Crystal record: Au6TeO6 (R-3)

This crystal was modelled from Ag6TeO6 (R-3; itself a constructed crystal) by replacing Ag by Au.

The geometry is from r2SCAN (our DFT code, 500 eV cutoff) under symmetry constraints. Single-point runs followed with AM05 (VASP). Values from PBEsol (our DFT code) and the machine-learned potential MACE-MPA-0 follow a separate relaxation.

Computing times, on virtual CPUs of a shared AMD EPYC server
Method | k-points | One run
r2SCAN (our DFT code) | 6×6×6 | 69 s on 1 CPU
r2SCAN (VASP) | 6×6×6 | not given
PBEsol (our DFT code) | 6×6×6 | 46 s on 1 CPU
AM05 (VASP) | 6×6×6 | not given
r2SCAN-L (VASP) | 6×6×6 | not given
r2SCAN (our DFT code, second run) | 6×6×6 | 73 s on 1 CPU
MACE-MPA-0 | n/a | under 1 s on 1 CPU
One run is the wall time to compute the 13-atom cell from scratch, at fixed geometry with those k-points, plus any analysis of its bands, orbitals and charges, which differs between methods.

The density of states is a broadened average over interpolated bands, and can be 20% or more from the value at the Fermi level itself.

The crystal is trigonal (R-3). Its primitive cell in extended XYZ format, in Å:
13
Lattice="5.184 2.993 2.1553 -5.184 2.993 2.1553 0 -5.9859 2.1553" pbc="T T T"
O -1.47 0.562 5.278
O 1.47 -0.562 1.188
O 1.222 0.992 5.278
O -1.222 -0.992 1.188
O 0.248 -1.554 5.278
O -0.248 1.554 1.188
Au -1.961 1.832 2.352
Au 1.961 -1.832 4.114
Au 2.567 0.783 2.352
Au -2.567 -0.783 4.114
Au -0.606 -2.615 2.352
Au 0.606 2.615 4.114
Te 0 0 0

Property | Method and value
Formation energy (eV/atom) | r2SCAN gives −0.193, PBEsol gives −0.131, MACE-MPA-0 gives −0.286
Volume per atom (Å³) | r2SCAN gives 15.43, PBEsol gives 15.24, MACE-MPA-0 gives 16.14
Density of states within 0.4 eV of E_F (states/eV per atom) | r2SCAN gives 0.23, PBEsol gives 0.35, AM05 gives 0.28
Highest phonon at Γ (cm⁻¹) | PBEsol gives 532, MACE-MPA-0 gives 454

It has no band gap in r2SCAN, and the states at the Fermi level are mainly Au d and O p. In VASP, r2SCAN gives a formation energy of −0.235 eV/atom.

At 0 K, PBEsol finds almost no stiffness against one strain.